Relaxed structures: P6/mmm MgB2(0001) on P63/mmc Ru(0001)

3 cells of MgB2(0001) on 4 of Ru(0001), with [01-10] along [11-20]; the film is strained by +1.6% and +1.6% in the plane and −0.3% along its normal. The learned potential PET-MAD placed the film on the substrate, for up to three pairs of terminations. DFT then relaxed up to 6 Å on each side of the interface, with the rest of the substrate held and the rest of the film rigid, and the same atoms of each slab alone.

The interface (24 B, 12 Mg and 24 Ru atoms), relaxed in r2SCAN+rVV10:
60
Lattice="5.3983 0 0 -2.6992 4.6751 0 0 0 38.4" pbc="T T F"
Ru 0.001 1.557 7.018
Ru 2.7 1.557 7.018
Ru -1.349 3.895 7.018
Ru 1.35 3.895 7.018
Ru 1.35 0.779 9.07
Ru 4.049 0.779 9.07
Ru 0 3.117 9.07
Ru 2.699 3.117 9.07
Ru -0.001 1.557 11.221
Ru 2.699 1.557 11.221
Ru -1.35 3.895 11.221
Ru 1.349 3.895 11.221
Ru 1.338 0.784 13.335
Ru 4.049 0.79 13.348
Ru -0.019 3.121 13.348
Ru 2.691 3.111 13.349
Ru 1.342 3.898 15.443
Ru 2.702 1.533 15.473
Ru 0.011 1.576 15.472
Ru -1.374 3.9 15.471
Ru 4.057 0.766 17.554
Ru -0.002 3.143 17.559
Ru 2.664 3.117 17.559
Ru 1.338 0.773 17.704
B 1.345 3.898 19.285
B -1.351 2.34 19.357
B 3.076 0.801 19.454
B 0.471 2.272 19.453
B -2.198 3.953 19.453
B 1.346 0.782 19.754
Mg 4.919 0.787 21.259
Mg 2.265 2.364 21.257
Mg -0.439 3.873 21.258
B 1.357 0.796 22.968
B 3.139 0.769 22.969
B 0.443 2.328 22.97
B -1.342 2.355 22.965
B 1.357 3.913 22.963
B 3.143 3.889 22.969
Mg -0.451 0.782 24.722
Mg 2.249 2.34 24.722
Mg -0.451 3.899 24.722
B 1.349 0.782 26.463
B 3.148 0.782 26.463
B -1.35 2.34 26.463
B 0.449 2.34 26.463
B -2.25 3.899 26.463
B 1.349 3.899 26.463
Mg -0.452 0.785 28.146
Mg 2.247 2.343 28.146
Mg -0.452 3.901 28.146
B 1.348 0.784 29.885
B 3.148 0.783 29.882
B -1.351 2.342 29.885
B 0.449 2.341 29.882
B -2.25 3.9 29.882
B 1.348 3.9 29.885
Mg -0.451 0.783 31.502
Mg 2.248 2.342 31.502
Mg -0.451 3.9 31.502

The strained slab of P6/mmm MgB2(0001) alone (24 B and 12 Mg atoms), relaxed in r2SCAN+rVV10:
36
Lattice="5.3983 0 0 -2.6992 4.6751 0 0 0 25.6" pbc="T T F"
B 1.324 0.779 6.776
B 3.18 0.782 6.777
B 0.481 2.34 6.777
B 4.024 2.338 6.776
B -2.218 3.898 6.777
B 1.324 3.897 6.776
Mg -0.447 0.781 8.45
Mg 2.252 2.339 8.45
Mg -0.447 3.897 8.45
B 1.361 0.795 10.21
B 3.144 0.766 10.21
B 0.445 2.324 10.21
B -1.338 2.354 10.21
B 1.36 3.912 10.21
B 3.144 3.883 10.21
Mg -0.447 0.781 11.961
Mg 2.252 2.339 11.961
Mg -0.447 3.897 11.961
B 1.353 0.781 13.702
B 3.152 0.781 13.702
B -1.347 2.339 13.702
B 0.453 2.339 13.702
B -2.246 3.897 13.702
B 1.353 3.897 13.702
Mg -0.448 0.783 15.386
Mg 2.251 2.342 15.386
Mg -0.448 3.9 15.386
B 1.352 0.782 17.125
B 3.152 0.782 17.122
B -1.347 2.341 17.125
B 0.452 2.34 17.122
B -2.247 3.898 17.122
B 1.352 3.899 17.125
Mg -0.447 0.782 18.742
Mg 2.252 2.341 18.742
Mg -0.447 3.899 18.742
